Relaxed structures from a DFT study of Co substituting for Si at the coincidence interface of B20 CoSi(001) with Ti-terminated TiN(111)

They can include metastable forms and reference structures, such as a clean host or a free molecule. Learned potentials proposed many of the starting structures, and made any amorphous part.

A slab (Co73N45Si71Ti60, net moment 14.4 μB), relaxed in r2SCAN with the first 54 atoms held:
249
Lattice="8.7644 0 0 -4.3822 13.1466 0 0 0 34.04" pbc="T T F"
N 2.917 3.534 12.516
N 0.014 3.611 12.501
N -1.472 6.168 12.519
N 1.44 6.208 12.533
N 4.38 0.949 12.618
N 1.45 0.997 12.553
N 7.294 0.954 12.572
N 5.823 3.569 12.569
N 4.365 6.162 12.551
N -0.006 8.824 12.609
N 2.901 8.774 12.597
N 5.819 8.817 12.614
N -1.475 11.44 12.634
N 4.403 11.509 12.608
N 1.457 11.472 12.668
Ti 7.329 2.768 13.596
Ti 2.895 5.268 13.582
Ti 2.973 10.552 13.641
Ti 0.004 0.122 13.714
Ti 2.877 0.099 13.688
Ti -0.015 5.352 13.735
Ti -1.472 7.897 13.672
Ti 5.854 0.094 13.85
Ti 4.371 2.693 13.777
Ti 1.453 2.789 13.754
Ti 5.835 5.296 13.75
Ti 1.444 7.903 13.841
Ti 4.337 7.865 13.765
Ti -2.953 10.542 13.784
Ti -0.01 10.596 13.877
Si 2.731 1.835 15.731
Co -0.924 4.048 15.664
Co 3.558 4.154 15.66
Si 2.69 6.474 15.738
Si 6.923 1.785 15.807
Si -1.687 6.347 15.753
Co -0.784 8.612 15.798
Co 3.519 8.699 15.791
Co -0.718 12.825 15.825
Co 3.406 12.785 15.813
Si -1.666 10.73 15.935
Si 2.469 10.727 15.968
Si 1.313 4.169 16.13
Si -3.056 12.839 16.119
Si 5.69 4.057 16.34
Si 5.723 8.518 16.328
Co 0.435 1.923 16.429
Co 0.453 6.366 16.543
Co 4.849 6.366 16.525
Si 1.326 8.508 16.544
Co 4.838 10.729 16.612
Si 1.307 12.811 16.645
Co 4.795 1.92 16.656
Co 0.402 10.696 16.824
Ti -0.01 0.081 6.525
Ti 2.912 0.081 6.526
Ti 5.834 0.082 6.527
Ti 1.451 2.716 6.505
Ti 4.373 2.715 6.508
Ti 7.296 2.717 6.509
Ti -0.011 5.358 6.502
Ti 2.911 5.357 6.504
Ti 5.834 5.36 6.505
Ti -1.471 7.991 6.52
Ti 1.449 7.993 6.52
Ti 4.373 7.992 6.52
Ti -2.931 10.609 6.531
Ti -0.011 10.608 6.534
Ti 2.912 10.611 6.535
N -0.01 1.832 7.635
N 2.915 1.831 7.635
N 5.833 1.831 7.638
N -1.473 4.468 7.623
N 1.453 4.469 7.624
N 4.373 4.469 7.624
N -0.011 7.106 7.639
N 2.912 7.105 7.637
N 5.833 7.106 7.642
N -1.471 9.73 7.661
N 1.451 9.731 7.662
N 4.371 9.729 7.66
N -2.928 12.351 7.657
N -0.009 12.351 7.66
N 2.91 12.35 7.658
Ti -0.013 3.582 8.833
Ti 2.917 3.58 8.838
Ti 5.832 3.576 8.835
Ti -1.472 6.214 8.845
Ti 1.453 6.215 8.834
Ti 4.37 6.211 8.841
Ti 4.373 0.946 8.862
Ti 7.293 0.949 8.858
Ti 1.454 0.953 8.853
Ti -2.93 8.847 8.875
Ti -0.011 8.846 8.874
Ti 2.909 8.844 8.872
Ti -1.464 11.473 8.884
Ti 1.45 11.47 8.883
Ti 4.373 11.471 8.874
N -0.009 0.074 10.124
N 2.92 0.064 10.126
N 5.829 0.068 10.136
N 1.457 2.704 10.092
N 4.378 2.698 10.097
N 7.29 2.704 10.094
N -0.01 5.345 10.091
N 2.914 5.334 10.084
N 5.83 5.337 10.091
N -1.475 7.966 10.121
N 1.448 7.971 10.124
N 4.372 7.966 10.118
N -2.929 10.591 10.139
N 2.908 10.589 10.14
N -0.009 10.59 10.151
Ti 0.006 1.829 11.339
Ti 1.438 4.448 11.306
Ti 4.392 4.443 11.346
Ti -1.482 4.471 11.341
Ti 2.917 1.825 11.356
Ti 5.827 1.812 11.358
Ti -0.004 7.092 11.362
Ti 2.906 7.094 11.361
Ti 5.819 7.078 11.368
Ti -1.464 9.723 11.417
Ti 1.437 9.722 11.421
Ti 4.372 9.714 11.395
Ti -2.937 12.325 11.366
Ti 0.008 12.326 11.438
Ti 2.908 12.355 11.401
Co 2.559 0.957 17.848
Co -1.782 5.374 17.843
Co 2.593 5.376 17.804
Co 7.019 0.997 17.944
Si -0.875 3.223 17.879
Si 3.454 3.243 17.883
Si -0.892 7.611 17.941
Si 3.506 7.628 17.928
Co -1.811 9.733 17.966
Co 2.615 9.762 18.011
Si -0.923 12.005 18.042
Si 3.509 11.985 18.013
Si 0.465 1.038 18.706
Si 0.473 5.404 18.675
Si 4.841 5.405 18.676
Si 4.835 1.046 18.781
Co 1.345 3.158 18.759
Co 5.74 3.174 18.787
Co 1.358 7.54 18.811
Co 5.729 7.535 18.799
Si 4.842 9.793 18.775
Si 0.469 9.781 18.859
Co -3.042 11.93 18.862
Co 1.355 11.947 18.904
Co -0.844 4.1 20.043
Co 3.519 4.098 20.036
Si 2.643 1.865 20.125
Si 7.046 1.874 20.142
Si -1.723 6.22 20.115
Si 2.662 6.223 20.111
Co -0.861 8.451 20.107
Co 3.535 8.459 20.106
Co -0.869 12.88 20.128
Co 3.544 12.879 20.127
Si -1.732 10.613 20.188
Si 2.669 10.622 20.2
Si 1.289 4.048 20.921
Si 5.666 4.05 20.924
Co 0.422 1.917 21.005
Co 4.789 1.914 21.007
Co 0.418 6.275 20.986
Co 4.795 6.272 20.982
Si 1.295 8.41 20.974
Si 5.672 8.411 20.962
Co 4.8 10.665 21.04
Si -3.101 12.818 20.988
Si 1.28 12.819 21.001
Co 0.413 10.667 21.052
Co 2.603 0.994 22.295
Co 6.979 0.999 22.287
Si -0.905 3.233 22.32
Si 3.472 3.232 22.32
Co -1.78 5.359 22.266
Co 2.601 5.362 22.268
Si -0.901 7.593 22.336
Si 3.483 7.595 22.337
Co -1.778 9.736 22.306
Co 2.601 9.741 22.316
Si -0.907 11.992 22.37
Si 3.478 11.992 22.359
Si 0.465 5.412 23.132
Si 4.846 5.412 23.131
Si 0.466 1.05 23.153
Si 4.843 1.039 23.163
Co 1.337 3.183 23.193
Co 5.71 3.184 23.191
Co 5.718 7.545 23.198
Co 1.334 7.553 23.206
Si 0.47 9.795 23.178
Si 4.856 9.791 23.168
Co 1.34 11.938 23.235
Co -3.043 11.956 23.229
Si 7.017 1.883 24.544
Co -0.851 4.11 24.469
Co 3.531 4.109 24.466
Si -1.738 6.239 24.539
Si 2.645 6.242 24.544
Co -0.839 8.473 24.484
Co 3.537 8.472 24.478
Co -0.84 12.87 24.51
Co 3.524 12.897 24.468
Si 2.64 1.863 24.556
Si -1.729 10.616 24.557
Si 2.66 10.644 24.621
Co 0.387 1.909 25.372
Co 4.772 1.892 25.382
Si 1.274 4.045 25.354
Si 5.651 4.044 25.358
Co 0.394 6.265 25.364
Co 4.777 6.27 25.365
Si 1.281 8.414 25.367
Si 5.674 8.412 25.354
Co 4.827 10.626 25.357
Co 0.394 10.651 25.402
Si -3.15 12.807 25.398
Si 1.31 12.797 25.401
Co -1.754 5.347 26.641
Co 2.632 5.332 26.641
Co 2.622 0.956 26.66
Co 7.001 1.012 26.671
Co -1.749 9.711 26.663
Co 2.607 9.673 26.674
Si -0.872 3.227 26.928
Si 3.505 3.193 26.921
Si 3.5 7.548 26.921
Si -0.88 7.566 26.916
Si -0.867 11.955 26.921
Co 3.562 12.001 26.852
Si 0.462 0.968 27.542
Co 1.313 3.137 27.488
Co 5.691 3.161 27.49
Si 0.487 5.338 27.529
Si 4.867 5.349 27.531
Co 1.306 7.491 27.491
Co 5.687 7.518 27.491
Si 4.828 9.713 27.496
Co -3.033 11.875 27.546
Co 1.316 11.891 27.528
Si 4.856 0.993 27.566
Si 0.469 9.688 27.559
